Relaxed structures from a DFT study of a vacancy of O next to a vacancy of O in HfO2 (Pca21)

They can include metastable forms and reference structures, such as a clean host or a free molecule. Learned potentials proposed many of the starting structures, and made any amorphous part.

A periodic cell (Hf48O94, charge +4), relaxed in HSE06:
142
Lattice="-5.245 -10.0681 5.0615 -5.245 5.0341 -10.1229 5.245 -5.0341 -10.1229" pbc="T T T"
Hf -0.175 -1.152 -17.704
O -1.427 -4.868 -16.47
O -1.413 0.197 -16.437
O -0.722 -2.182 -15.909
Hf -2.48 -6.197 -15.186
Hf 0.161 -3.856 -15.175
Hf -2.445 -1.169 -15.177
O -3.873 -5.195 -13.919
O -1.241 -4.839 -13.931
O -3.828 -0.183 -13.899
O -1.199 0.166 -13.899
O -4.513 -7.881 -13.406
O -1.904 -7.225 -13.423
O 0.701 -2.863 -13.377
O -4.671 -2.838 -13.406
O -1.965 -2.174 -13.362
Hf -0.194 -6.197 -12.66
Hf -2.849 -3.853 -12.65
Hf -2.776 -8.902 -12.646
Hf -5.405 -6.248 -12.637
Hf 2.415 -3.873 -12.628
Hf -0.183 -1.197 -12.634
Hf -2.764 1.153 -12.627
O -4.012 -10.271 -11.388
O -1.366 -9.911 -11.386
O -4.037 -5.226 -11.373
O 1.185 -5.226 -11.371
O 3.817 -4.854 -11.375
O -1.463 -4.835 -11.392
O -4.014 -0.167 -11.354
O -1.4 0.189 -11.346
O -3.327 -7.908 -10.857
O -0.713 -7.213 -10.855
O 1.871 -2.841 -10.864
O -3.634 -2.719 -10.922
O -0.802 -2.22 -10.862
O -5.952 -7.237 -10.838
O -3.316 2.195 -10.848
Hf -2.425 -11.253 -10.117
Hf -5.057 -8.925 -10.115
Hf 0.167 -8.885 -10.114
Hf -2.44 -6.241 -10.124
Hf 2.774 -6.2 -10.101
Hf 0.148 -3.865 -10.107
Hf -2.451 -1.163 -10.104
Hf -5.025 1.249 -10.083
Hf -5.063 -3.989 -10.029
O -3.799 -10.289 -8.853
O -3.855 -5.209 -8.885
O -1.228 -4.85 -8.852
O -6.451 0.178 -8.862
O -1.186 -9.912 -8.844
O 1.398 -5.215 -8.837
O -6.456 -4.925 -8.796
O 4.021 -4.825 -8.85
O -3.822 -0.172 -8.84
O -1.18 0.208 -8.813
O -7.006 -2.325 -8.712
O -1.821 -12.345 -8.39
O -4.495 -2.843 -8.352
O -4.527 -7.918 -8.318
O 0.69 -7.878 -8.313
O -7.16 -7.245 -8.303
O -1.924 -7.198 -8.297
O 3.337 -7.201 -8.313
O 0.705 -2.846 -8.323
O -1.884 -2.152 -8.322
O -4.505 2.198 -8.286
Hf -0.149 -11.261 -7.583
Hf -2.781 -8.908 -7.59
Hf 2.444 -8.846 -7.554
Hf -0.167 -6.201 -7.576
Hf -8.014 -3.868 -7.612
Hf -2.781 -3.821 -7.619
Hf 2.443 -3.849 -7.586
Hf -5.389 -1.166 -7.589
Hf -0.163 -1.172 -7.56
Hf -2.779 1.18 -7.562
Hf -5.421 -6.281 -7.548
O -4.031 -5.204 -6.374
O -4.046 -10.253 -6.309
O 1.202 -10.24 -6.333
O -1.415 -9.904 -6.318
O -9.266 -5.201 -6.34
O 1.201 -5.195 -6.3
O -6.658 -4.861 -6.31
O -1.415 -4.787 -6.328
O -4.055 -0.196 -6.319
O -1.451 0.146 -6.282
O -8.609 -2.809 -5.902
O -6.013 -2.212 -5.89
O -0.731 -12.262 -5.811
O -3.322 -7.889 -5.791
O 1.874 -7.869 -5.782
O -3.356 -2.869 -5.814
O 1.855 -2.804 -5.804
O -0.689 -2.153 -5.765
O -3.292 2.16 -5.763
O -5.923 -7.215 -5.748
O -0.782 -7.19 -5.746
Hf -2.546 -6.114 -5.223
Hf 0.166 -13.938 -5.067
Hf -2.47 -11.265 -5.063
Hf 0.146 -8.881 -5.095
Hf -5.112 -3.839 -5.065
Hf -5.038 -8.908 -5.027
Hf -7.685 -6.197 -5.038
Hf 0.158 -3.858 -5.031
Hf -2.496 -1.223 -5.042
O -3.848 -10.29 -3.765
O -1.262 -9.803 -3.765
O -9.072 -5.214 -3.799
O -3.826 -5.206 -3.836
O -1.257 -5.131 -3.78
O -6.451 -4.845 -3.789
O -3.855 -0.207 -3.782
O -1.268 0.103 -3.73
O -7.071 -7.242 -3.257
O -4.527 -2.854 -3.267
O -1.868 -2.286 -3.297
O -1.909 -12.212 -3.245
O -4.21 -7.783 -3.244
O 0.699 -2.912 -3.224
Hf -5.386 -6.213 -2.553
Hf -2.703 -8.994 -2.509
Hf -0.055 -6.156 -2.484
Hf -2.808 -3.87 -2.526
Hf -0.16 -1.225 -2.476
O -1.73 -7.308 -1.594
O -3.978 -5.274 -1.263
O -4.001 -9.939 -1.221
O -1.395 -9.915 -1.175
O -1.285 -4.784 -1.231
O -5.809 -7.261 -0.775
O -3.319 -2.89 -0.727
O -0.698 -2.137 -0.681
Hf -2.412 -6.008 0.013
Hf -2.437 -11.292 0.066
Hf -5.271 -8.964 0.136
O -3.867 -10.273 1.276
O -3.805 -5.18 1.272
O -4.401 -7.819 1.633

A periodic cell (Hf48O94, charge +2), relaxed in HSE06:
142
Lattice="-5.245 -10.0681 5.0615 -5.245 5.0341 -10.1229 5.245 -5.0341 -10.1229" pbc="T T T"
Hf -0.178 -1.202 -17.702
O -1.355 -4.811 -16.431
O -1.416 0.184 -16.443
O -0.698 -2.159 -15.895
Hf 0.212 -3.824 -15.178
Hf -2.458 -1.175 -15.174
Hf -2.375 -6.046 -15.087
O -3.822 -5.171 -13.877
O -1.202 -4.832 -13.918
O -3.843 -0.188 -13.917
O -1.217 0.185 -13.919
O -4.447 -7.821 -13.532
O -1.891 -7.197 -13.387
O 0.723 -2.851 -13.364
O -4.547 -2.84 -13.369
O -1.91 -2.165 -13.368
Hf -2.791 -8.891 -12.668
Hf -2.797 1.176 -12.661
Hf -5.406 -6.192 -12.646
Hf -0.147 -6.213 -12.615
Hf -2.803 -3.808 -12.6
Hf 2.46 -3.847 -12.643
Hf -0.168 -1.163 -12.645
O -4.026 -10.24 -11.428
O -1.405 -9.873 -11.395
O -4.04 -5.205 -11.37
O 1.227 -5.213 -11.375
O 3.862 -4.853 -11.375
O -1.408 -4.845 -11.39
O -4.025 -0.153 -11.378
O -1.406 0.209 -11.379
O -3.348 -7.874 -10.9
O -5.965 -7.225 -10.879
O -3.38 2.286 -10.916
O -0.703 -7.202 -10.836
O 1.951 -2.863 -10.829
O -3.338 -2.84 -10.824
O -5.956 -2.161 -10.845
O -0.704 -2.167 -10.843
Hf -2.442 -11.228 -10.122
Hf -5.079 -8.901 -10.125
Hf 0.166 -8.891 -10.111
Hf -2.461 -6.203 -10.118
Hf 2.764 -6.224 -10.11
Hf -5.081 -3.849 -10.116
Hf 0.17 -3.85 -10.107
Hf -2.439 -1.158 -10.106
Hf -5.077 1.184 -10.115
O -3.834 -10.256 -8.872
O -1.217 -9.88 -8.863
O -6.458 -4.862 -8.871
O -1.222 -4.838 -8.857
O -3.837 -0.179 -8.857
O -6.455 0.177 -8.852
O -3.84 -5.218 -8.849
O 1.393 -5.23 -8.848
O 3.986 -4.883 -8.824
O -1.207 0.19 -8.844
O -1.886 -12.247 -8.321
O -4.525 -7.9 -8.329
O 0.71 -7.905 -8.297
O -7.14 -7.23 -8.341
O -1.916 -7.213 -8.323
O 3.333 -7.237 -8.324
O -4.561 -2.859 -8.307
O 0.709 -2.855 -8.307
O -7.173 -2.163 -8.327
O -1.921 -2.164 -8.302
O -4.526 2.168 -8.314
Hf -7.987 -3.878 -7.691
Hf -0.154 -11.241 -7.603
Hf -2.785 -8.898 -7.589
Hf 2.456 -8.901 -7.587
Hf -5.411 -6.233 -7.586
Hf -0.185 -6.212 -7.589
Hf -2.806 -3.855 -7.587
Hf 2.431 -3.864 -7.574
Hf -5.425 -1.172 -7.593
Hf -0.172 -1.178 -7.565
Hf -2.786 1.164 -7.584
O -6.724 -4.896 -6.355
O 1.292 -10.355 -6.29
O -4.012 -10.262 -6.322
O -1.371 -9.881 -6.328
O -4.061 -5.209 -6.321
O 1.205 -5.235 -6.322
O -1.433 -4.851 -6.324
O -4.036 -0.201 -6.318
O -1.414 0.192 -6.314
O -0.627 -12.232 -5.795
O -3.326 -7.9 -5.788
O 1.927 -7.928 -5.774
O -5.938 -7.214 -5.765
O -0.705 -7.206 -5.769
O 1.896 -2.863 -5.79
O -3.403 -2.828 -5.792
O -6.185 -2.267 -5.841
O -0.739 -2.186 -5.777
O -3.319 2.18 -5.786
Hf -2.435 -11.232 -5.05
Hf -2.461 -6.218 -5.053
Hf -5.096 -3.856 -5.063
Hf 0.153 -3.875 -5.064
Hf -2.467 -1.165 -5.066
Hf 0.018 -13.934 -4.981
Hf -5.059 -8.902 -5.048
Hf 0.179 -8.887 -5.05
Hf -7.662 -6.218 -5.015
O -9.143 -5.229 -3.874
O -3.814 -10.266 -3.774
O -1.199 -9.887 -3.789
O -3.863 -5.225 -3.801
O -6.474 -4.834 -3.795
O -1.235 -4.841 -3.792
O -3.833 -0.179 -3.785
O -1.215 0.18 -3.787
O -1.862 -12.287 -3.287
O -4.538 -2.852 -3.276
O 0.694 -2.873 -3.272
O -4.537 -7.903 -3.237
O -7.158 -7.202 -3.239
O -1.925 -7.199 -3.238
O -1.919 -2.171 -3.243
Hf -2.79 -8.886 -2.506
Hf -5.406 -6.211 -2.523
Hf -0.174 -6.192 -2.521
Hf -2.81 -3.88 -2.534
Hf -0.232 -1.232 -2.546
O -1.411 -9.895 -1.266
O -4.025 -5.223 -1.265
O -1.406 -4.818 -1.258
O -4.042 -10.259 -1.208
O -3.323 -7.907 -0.697
O -5.94 -7.203 -0.715
O -3.336 -2.86 -0.735
O -0.689 -2.13 -0.712
Hf -2.45 -11.271 0.004
Hf -5.087 -8.877 0.025
Hf -2.454 -6.199 -0.007
O -3.838 -5.214 1.269
O -3.833 -10.302 1.391
O -4.488 -7.883 1.812

A periodic cell (Hf48O94, charge +1, net moment 1 μB), relaxed in HSE06:
142
Lattice="-5.245 -10.0681 5.0615 -5.245 5.0341 -10.1229 5.245 -5.0341 -10.1229" pbc="T T T"
Hf -0.18 -1.182 -17.709
O -1.414 -4.838 -16.443
O -1.43 0.175 -16.443
O -0.742 -2.192 -15.906
Hf -2.435 -6.226 -15.175
Hf 0.169 -3.866 -15.174
Hf -2.46 -1.181 -15.174
O -3.839 -5.214 -13.922
O -1.217 -4.845 -13.897
O -3.841 -0.193 -13.918
O -1.219 0.184 -13.916
O -4.538 -7.897 -13.372
O -1.92 -7.205 -13.361
O -4.53 -2.864 -13.383
O 0.708 -2.86 -13.375
O -1.918 -2.175 -13.378
Hf -2.798 -8.9 -12.647
Hf -5.422 -6.232 -12.623
Hf -0.172 -6.205 -12.632
Hf -2.785 -3.853 -12.624
Hf 2.451 -3.861 -12.649
Hf -0.164 -1.172 -12.648
Hf -2.787 1.173 -12.641
O -4.045 -10.257 -11.383
O -1.418 -9.882 -11.376
O -4.035 -5.219 -11.386
O 1.215 -5.213 -11.384
O 3.843 -4.839 -11.387
O -4.03 -0.191 -11.395
O -1.395 0.194 -11.387
O -1.412 -4.842 -11.341
O -5.957 -2.177 -10.869
O -3.334 -7.892 -10.839
O -5.953 -7.214 -10.832
O -0.706 -7.199 -10.824
O -3.332 -2.859 -10.834
O 1.915 -2.858 -10.838
O -0.707 -2.169 -10.848
O -3.317 2.167 -10.834
Hf -2.459 -11.251 -10.112
Hf -5.079 -8.902 -10.108
Hf 0.161 -8.898 -10.113
Hf -2.465 -6.222 -10.105
Hf 2.797 -6.205 -10.121
Hf -5.083 -3.857 -10.12
Hf 0.176 -3.843 -10.111
Hf -2.452 -1.167 -10.122
Hf -5.072 1.174 -10.125
O -3.839 -10.258 -8.855
O -3.837 -5.22 -8.851
O 1.406 -5.219 -8.862
O -6.458 -4.847 -8.851
O 4.031 -4.849 -8.853
O -3.841 -0.189 -8.858
O -6.465 0.192 -8.869
O -1.206 0.195 -8.86
O -1.217 -9.892 -8.848
O -1.216 -4.809 -8.762
O -1.913 -12.239 -8.3
O -4.523 -7.896 -8.303
O 0.682 -7.916 -8.29
O -7.154 -7.206 -8.299
O -1.893 -7.216 -8.314
O 3.312 -7.205 -8.31
O -4.536 -2.868 -8.297
O 0.716 -2.85 -8.323
O -7.154 -2.175 -8.32
O -1.924 -2.163 -8.32
O -4.545 2.166 -8.31
Hf -0.162 -11.251 -7.588
Hf -2.777 -8.896 -7.591
Hf 2.443 -8.892 -7.59
Hf -5.413 -6.21 -7.587
Hf -0.164 -6.196 -7.634
Hf -8.032 -3.861 -7.586
Hf 2.446 -3.857 -7.584
Hf -2.807 -3.846 -7.587
Hf -5.42 -1.164 -7.595
Hf -0.177 -1.178 -7.591
Hf -2.797 1.172 -7.585
O -4.008 -10.254 -6.326
O 1.239 -10.278 -6.312
O -1.361 -9.829 -6.301
O -9.269 -5.224 -6.322
O -4.012 -5.222 -6.316
O 1.156 -5.202 -6.339
O -6.642 -4.845 -6.321
O -4.032 -0.201 -6.323
O -1.41 0.17 -6.323
O -0.701 -12.227 -5.775
O -3.256 -7.905 -5.775
O 1.801 -7.848 -5.805
O -5.922 -7.2 -5.769
O -8.566 -2.87 -5.775
O -3.307 -2.897 -5.762
O 1.923 -2.864 -5.774
O -5.943 -2.166 -5.781
O -0.738 -2.24 -5.825
O -3.34 2.169 -5.781
Hf 0.173 -13.93 -5.054
Hf -2.444 -11.243 -5.051
Hf -5.062 -8.897 -5.053
Hf -7.692 -6.21 -5.051
Hf -2.456 -1.18 -5.053
Hf 0.207 -8.979 -5.016
Hf -2.531 -6.187 -5.039
Hf -5.086 -3.854 -5.049
Hf 0.187 -3.862 -5.038
O -1.251 -4.836 -3.858
O -3.829 -10.249 -3.793
O -1.208 -9.902 -3.773
O -9.084 -5.227 -3.794
O -3.858 -5.201 -3.778
O -6.465 -4.844 -3.786
O -3.837 -0.189 -3.794
O -1.212 0.182 -3.799
O -4.522 -7.88 -3.259
O -1.885 -7.233 -3.316
O -1.918 -12.248 -3.247
O -7.163 -7.208 -3.243
O 0.707 -2.866 -3.239
O -4.545 -2.847 -3.248
O -1.913 -2.166 -3.245
Hf -0.176 -6.206 -2.553
Hf -2.789 -8.896 -2.523
Hf -5.426 -6.213 -2.514
Hf -2.803 -3.839 -2.52
Hf -0.167 -1.169 -2.519
O -4.038 -10.263 -1.261
O -1.415 -9.886 -1.253
O -4.036 -5.221 -1.257
O -1.408 -4.852 -1.295
O -3.331 -7.892 -0.731
O -5.959 -7.214 -0.716
O -3.335 -2.86 -0.711
O -0.706 -2.172 -0.716
Hf -2.456 -11.243 0.014
Hf -5.074 -8.897 0.005
Hf -2.452 -6.206 -0.003
O -3.836 -10.257 1.27
O -3.836 -5.222 1.272
O -4.532 -7.897 1.811

A periodic cell (Hf48O94), relaxed in HSE06:
142
Lattice="-5.245 -10.0681 5.0615 -5.245 5.0341 -10.1229 5.245 -5.0341 -10.1229" pbc="T T T"
Hf -0.179 -1.184 -17.712
O -1.411 -4.845 -16.444
O -1.47 0.148 -16.447
O -0.691 -2.189 -15.896
Hf -2.451 -6.209 -15.172
Hf 0.177 -3.873 -15.172
Hf -2.427 -1.206 -15.155
O -3.849 -0.188 -13.999
O -3.837 -5.212 -13.917
O -1.213 -4.845 -13.898
O -1.208 0.182 -13.914
O -4.54 -7.892 -13.372
O -1.921 -7.2 -13.358
O -4.526 -2.856 -13.374
O 0.71 -2.865 -13.368
O -1.914 -2.176 -13.348
Hf -2.803 1.171 -12.67
Hf -2.799 -8.894 -12.646
Hf -5.421 -6.205 -12.648
Hf -0.173 -6.21 -12.625
Hf -2.796 -3.868 -12.627
Hf 2.454 -3.861 -12.636
Hf -0.16 -1.175 -12.641
O -4.054 -10.247 -11.384
O -1.419 -9.883 -11.383
O -4.038 -5.221 -11.378
O 3.835 -4.849 -11.38
O -4.028 -0.195 -11.426
O -1.404 0.191 -11.391
O 1.211 -5.221 -11.348
O -1.413 -4.847 -11.346
O -5.961 -7.22 -10.85
O -5.944 -2.164 -10.853
O -3.331 -7.893 -10.832
O -0.709 -7.207 -10.825
O -3.328 -2.865 -10.829
O 1.917 -2.865 -10.833
O -0.703 -2.175 -10.838
O -3.319 2.162 -10.838
Hf -2.452 -11.249 -10.114
Hf -5.081 -8.891 -10.109
Hf 0.173 -8.892 -10.105
Hf -2.458 -6.22 -10.093
Hf 2.793 -6.212 -10.101
Hf -5.075 -3.848 -10.108
Hf 0.169 -3.845 -10.092
Hf -2.453 -1.171 -10.126
Hf -5.07 1.169 -10.136
O -3.836 -10.258 -8.855
O -1.215 -9.889 -8.853
O -6.461 -4.852 -8.858
O 4.029 -4.846 -8.851
O -3.844 -0.192 -8.87
O -6.462 0.185 -8.873
O -1.222 0.197 -8.861
O -3.834 -5.22 -8.848
O 1.403 -5.247 -8.771
O -1.215 -4.819 -8.775
O -1.916 -12.245 -8.304
O -4.536 -7.894 -8.316
O 0.702 -7.911 -8.301
O -7.152 -7.211 -8.314
O -1.912 -7.204 -8.297
O 3.335 -7.218 -8.314
O -4.54 -2.874 -8.285
O 0.723 -2.824 -8.342
O -7.159 -2.177 -8.32
O -1.92 -2.166 -8.32
O -4.54 2.167 -8.316
Hf -0.167 -11.244 -7.581
Hf -2.79 -8.895 -7.588
Hf 2.443 -8.897 -7.597
Hf -5.414 -6.205 -7.588
Hf -0.169 -6.18 -7.555
Hf -8.04 -3.859 -7.587
Hf -2.765 -3.873 -7.569
Hf 2.428 -3.852 -7.565
Hf -5.42 -1.178 -7.593
Hf -0.181 -1.164 -7.601
Hf -2.797 1.175 -7.592
O -4.025 -10.262 -6.323
O 1.216 -10.247 -6.319
O -1.401 -9.865 -6.319
O -9.272 -5.223 -6.32
O -4.014 -5.222 -6.324
O -6.647 -4.844 -6.327
O -4.026 -0.202 -6.324
O -1.408 0.188 -6.325
O -0.707 -12.236 -5.772
O -3.325 -7.905 -5.787
O 1.893 -7.856 -5.814
O -5.943 -7.195 -5.775
O -8.572 -2.859 -5.778
O 1.915 -2.891 -5.759
O -5.946 -2.168 -5.774
O -0.732 -2.199 -5.823
O -3.326 2.165 -5.78
O -0.686 -7.149 -5.747
O -3.302 -2.891 -5.75
Hf 0.167 -13.93 -5.051
Hf -5.071 -8.888 -5.058
Hf 0.167 -8.881 -5.055
Hf -7.698 -6.211 -5.056
Hf -2.466 -6.189 -5.101
Hf -5.076 -3.86 -5.055
Hf 0.16 -3.86 -5.101
Hf -2.452 -1.176 -5.052
Hf -2.452 -11.24 -5.046
O -1.24 -4.838 -3.874
O -3.837 -10.238 -3.797
O -1.212 -9.869 -3.794
O -9.086 -5.224 -3.791
O -3.853 -5.221 -3.795
O -6.468 -4.84 -3.794
O -3.835 -0.194 -3.778
O -1.211 0.18 -3.795
O -1.925 -12.221 -3.235
O -4.547 -7.895 -3.242
O -7.166 -7.203 -3.245
O -1.918 -7.2 -3.241
O -4.549 -2.857 -3.244
O 0.707 -2.87 -3.217
O -1.915 -2.17 -3.246
Hf -0.189 -6.203 -2.569
Hf -2.792 -8.882 -2.525
Hf -5.418 -6.205 -2.525
Hf -2.804 -3.857 -2.541
Hf -0.168 -1.184 -2.517
O -4.034 -10.27 -1.259
O -1.411 -9.881 -1.261
O -4.03 -5.221 -1.263
O -1.403 -4.842 -1.3
O -3.327 -7.902 -0.711
O -5.949 -7.205 -0.711
O -3.327 -2.862 -0.719
O -0.707 -2.167 -0.704
Hf -2.454 -11.243 0.004
Hf -5.076 -8.897 0.007
Hf -2.447 -6.207 -0.01
O -3.834 -10.261 1.27
O -3.836 -5.236 1.266
O -4.543 -7.903 1.821

A periodic cell (Hf48O94, charge -2), relaxed in HSE06:
142
Lattice="-5.245 -10.0681 5.0615 -5.245 5.0341 -10.1229 5.245 -5.0341 -10.1229" pbc="T T T"
Hf 0.019 -1.164 -17.561
O -1.406 -4.836 -16.434
O -1.395 0.181 -16.431
O -3.298 -2.853 -15.891
O -0.616 -2.121 -15.785
Hf -2.447 -6.213 -15.163
Hf -2.451 -1.159 -15.175
Hf 0.184 -3.849 -15.09
O -3.824 -5.197 -13.908
O -1.228 -4.851 -13.882
O -3.848 -0.191 -13.927
O -1.248 0.204 -13.912
O -4.52 -7.859 -13.41
O -1.931 -7.22 -13.355
O -4.543 -2.855 -13.355
O -1.941 -2.164 -13.366
O 0.656 -2.889 -13.274
Hf -5.406 -6.202 -12.664
Hf 2.44 -3.871 -12.703
Hf -2.8 1.18 -12.664
Hf -2.822 -8.935 -12.585
Hf -0.184 -6.231 -12.63
Hf -2.794 -3.848 -12.62
Hf -0.211 -1.164 -12.637
O -1.432 -9.921 -11.363
O -4.035 -5.225 -11.375
O 1.21 -5.232 -11.375
O -1.419 -4.865 -11.369
O 3.834 -4.857 -11.387
O -4.033 -0.167 -11.402
O -1.427 0.199 -11.397
O -5.955 -7.184 -10.864
O -0.72 -2.193 -10.857
O -3.343 2.199 -10.886
O -3.333 -7.922 -10.81
O -0.717 -7.226 -10.819
O -3.335 -2.854 -10.815
O 1.932 -2.866 -10.836
O -5.973 -2.18 -10.844
Hf -5.106 -8.895 -10.168
Hf -2.55 -11.34 -10.116
Hf 0.153 -8.915 -10.105
Hf -2.452 -6.218 -10.103
Hf 2.839 -6.226 -10.072
Hf 0.186 -3.859 -10.135
Hf -5.072 -3.842 -10.107
Hf -2.452 -1.136 -10.061
Hf -5.019 1.159 -10.06
O -3.894 -10.273 -8.925
O -3.83 -5.221 -8.853
O -1.202 -4.859 -8.856
O -6.468 -4.843 -8.871
O -3.904 -0.279 -8.878
O -1.086 0.055 -8.934
O -1.226 -9.885 -8.847
O 1.424 -5.236 -8.849
O 4.06 -4.833 -8.839
O -6.48 0.202 -8.85
O -4.523 -7.889 -8.313
O 0.709 -7.897 -8.298
O -7.164 -7.194 -8.331
O -1.91 -7.212 -8.297
O 3.374 -7.204 -8.263
O -4.566 -2.885 -8.271
O 0.728 -2.876 -8.325
O -7.153 -2.164 -8.313
O -1.913 -2.206 -8.298
O -4.489 2.135 -8.276
O -1.919 -12.218 -8.243
Hf -0.178 -11.232 -7.575
Hf -2.812 -8.91 -7.618
Hf 2.474 -8.877 -7.587
Hf -5.407 -6.209 -7.61
Hf -0.161 -6.208 -7.589
Hf -2.802 -3.857 -7.577
Hf 2.483 -3.879 -7.603
Hf -8.047 -3.841 -7.601
Hf -0.162 -1.193 -7.606
Hf -5.379 -1.119 -7.584
Hf -2.779 1.578 -7.196
O -1.38 0.155 -6.351
O -4.043 -10.25 -6.348
O 1.214 -10.243 -6.313
O -1.412 -9.868 -6.322
O -9.281 -5.208 -6.326
O -4.033 -5.214 -6.318
O 1.222 -5.217 -6.332
O -6.647 -4.82 -6.343
O -1.412 -4.847 -6.323
O -4.019 -0.056 -6.318
O -5.935 -7.203 -5.854
O -0.684 -12.234 -5.764
O -3.307 -7.898 -5.794
O -0.681 -7.189 -5.767
O 1.925 -2.866 -5.789
O -8.567 -2.847 -5.812
O -3.34 -2.825 -5.782
O -0.716 -2.18 -5.775
O -5.927 -2.139 -5.748
Hf -2.446 -11.25 -5.068
Hf -5.087 -8.883 -5.051
Hf 0.183 -8.884 -5.052
Hf -7.676 -6.209 -5.094
Hf -2.454 -6.216 -5.059
Hf 0.166 -3.854 -5.067
Hf -5.076 -3.843 -5.053
Hf -2.457 -1.127 -5.073
Hf 0.165 -13.932 -5.038
O -3.777 -10.24 -3.804
O -1.189 -9.875 -3.798
O -9.049 -5.237 -3.762
O -3.83 -5.224 -3.792
O -6.453 -4.855 -3.806
O -1.213 -4.839 -3.792
O -3.888 -0.281 -3.761
O -1.207 0.162 -3.79
O -7.038 -7.294 -3.464
O -4.506 -7.88 -3.271
O -1.906 -7.204 -3.258
O 0.704 -2.856 -3.275
O -1.91 -12.234 -3.249
O -4.56 -2.902 -3.213
O -1.927 -2.18 -3.245
Hf -5.451 -6.203 -2.564
Hf -2.782 -8.886 -2.54
Hf -0.174 -6.193 -2.52
Hf -2.797 -3.853 -2.508
Hf -0.18 -1.194 -2.504
O -4.02 -10.265 -1.275
O -1.412 -9.861 -1.268
O -4.075 -5.252 -1.25
O -1.428 -4.867 -1.258
O -6.185 -7.387 -0.904
O -3.392 -7.875 -0.734
O -3.325 -2.878 -0.689
O -0.699 -2.198 -0.712
Hf -2.451 -11.239 -0.009
Hf -5.087 -8.938 -0.021
Hf -2.464 -6.208 0.014
O -3.846 -10.251 1.256
O -3.843 -5.219 1.274
O -4.556 -7.875 1.757

A periodic cell (Hf48O94, charge -4), relaxed in HSE06:
142
Lattice="-5.245 -10.0681 5.0615 -5.245 5.0341 -10.1229 5.245 -5.0341 -10.1229" pbc="T T T"
Hf -0.206 -1.365 -17.738
O -1.411 -4.886 -16.441
O -1.357 0.309 -16.404
O -3.285 -2.922 -15.823
O -0.66 -2.114 -15.768
Hf 0.174 -3.87 -15.259
Hf -2.418 -1.154 -15.274
Hf -2.479 -6.208 -15.185
O -3.845 -0.183 -13.991
O -3.832 -5.222 -13.89
O -1.218 -4.829 -13.938
O -1.211 0.183 -13.91
O -4.541 -7.859 -13.353
O -1.922 -7.202 -13.383
O 0.716 -2.86 -13.388
O -4.561 -2.878 -13.339
O -1.935 -2.153 -13.349
Hf -0.173 -6.183 -12.674
Hf -0.184 -1.194 -12.666
Hf -2.842 1.115 -12.658
Hf -2.776 -8.883 -12.617
Hf -5.423 -6.215 -12.63
Hf 2.437 -3.876 -12.65
Hf -2.801 -3.829 -12.649
O 1.135 -5.135 -11.481
O -3.938 -0.322 -11.467
O -3.982 -10.278 -11.375
O -1.398 -9.864 -11.354
O -4.047 -5.225 -11.369
O -1.445 -4.853 -11.399
O 3.837 -4.903 -11.355
O -1.387 0.212 -11.39
O -0.72 -2.161 -10.85
O -3.392 2.131 -10.897
O -3.334 -7.882 -10.821
O -5.927 -7.178 -10.798
O -0.709 -7.189 -10.839
O -3.309 -2.9 -10.79
O 1.92 -2.852 -10.849
O -5.96 -2.227 -10.831
Hf -2.447 -11.231 -10.11
Hf -5.071 -8.928 -10.136
Hf 0.186 -8.872 -10.084
Hf -2.461 -6.194 -10.12
Hf -5.08 -3.87 -10.101
Hf 0.172 -3.867 -10.15
Hf -2.49 -1.129 -10.143
Hf 3.004 -6.323 -9.983
Hf -5.124 1.561 -9.739
O 1.397 -5.236 -8.939
O -1.221 -4.833 -8.871
O -3.856 -0.062 -8.874
O -6.488 0.143 -8.914
O -1.21 0.183 -8.873
O -3.83 -10.245 -8.848
O -1.208 -9.866 -8.83
O -3.832 -5.227 -8.826
O -6.451 -4.863 -8.826
O 4.024 -4.829 -8.817
O -1.914 -12.229 -8.283
O -4.538 -7.896 -8.274
O 0.811 -7.852 -8.297
O -7.17 -7.23 -8.298
O -1.883 -7.222 -8.327
O 0.71 -2.869 -8.339
O -4.537 -2.831 -8.318
O -7.158 -2.207 -8.293
O -1.945 -2.151 -8.302
Hf -0.133 -11.226 -7.577
Hf -2.798 -8.891 -7.578
Hf 2.648 -8.704 -7.583
Hf -0.151 -6.2 -7.628
Hf -8.034 -3.888 -7.554
Hf 2.476 -3.94 -7.624
Hf -2.807 -3.846 -7.587
Hf -0.166 -1.184 -7.617
Hf -5.434 -1.14 -7.618
Hf -2.831 1.208 -7.554
Hf -5.462 -6.236 -7.533
O 1.204 -5.205 -6.372
O -4.024 -10.261 -6.329
O 1.204 -10.284 -6.28
O -1.406 -9.878 -6.312
O -9.331 -5.256 -6.329
O -4.056 -5.228 -6.299
O -6.699 -4.874 -6.283
O -1.415 -4.856 -6.349
O -3.992 -0.268 -6.342
O -1.382 0.201 -6.335
O -0.701 -12.26 -5.773
O -3.328 -7.882 -5.784
O -0.677 -7.206 -5.812
O -8.59 -2.869 -5.787
O -3.335 -2.887 -5.787
O 1.922 -2.859 -5.824
O -5.956 -2.187 -5.782
O -0.71 -2.182 -5.84
O -5.992 -7.224 -5.732
O -3.288 2.148 -5.744
Hf -2.431 -11.261 -5.055
Hf -5.079 -8.901 -5.067
Hf 0.191 -8.894 -5.05
Hf 0.178 -3.86 -5.089
Hf -2.456 -1.175 -5.114
Hf 0.171 -13.962 -5.027
Hf -2.435 -6.197 -5.045
Hf -5.094 -3.867 -5.029
Hf -7.836 -6.314 -4.939
O -3.826 -10.253 -3.804
O -1.205 -9.899 -3.788
O -3.789 -5.204 -3.759
O -9.021 -5.076 -3.788
O -6.422 -4.859 -3.753
O -1.183 -4.841 -3.816
O -3.835 -0.186 -3.845
O -1.222 0.198 -3.799
O 0.739 -2.831 -3.352
O -1.932 -2.18 -3.385
O -4.542 -7.891 -3.254
O -1.906 -7.252 -3.309
O -1.921 -12.256 -3.247
O -7.151 -7.197 -3.168
O -4.539 -2.853 -3.226
Hf -0.199 -1.201 -2.57
Hf -2.789 -8.898 -2.532
Hf -5.383 -6.186 -2.507
Hf -0.176 -6.193 -2.484
Hf -2.736 -3.804 -2.468
O -1.554 -5.045 -1.357
O -4.039 -10.266 -1.275
O -1.436 -9.891 -1.248
O -4.083 -5.187 -1.23
O -0.878 -2.424 -1.077
O -3.347 -7.893 -0.756
O -5.938 -7.192 -0.692
O -3.339 -2.848 -0.661
Hf -2.455 -11.283 0.016
Hf -5.071 -8.895 -0.004
Hf -2.492 -6.209 0.03
O -3.826 -10.241 1.254
O -3.831 -5.189 1.295
O -4.529 -7.885 1.797
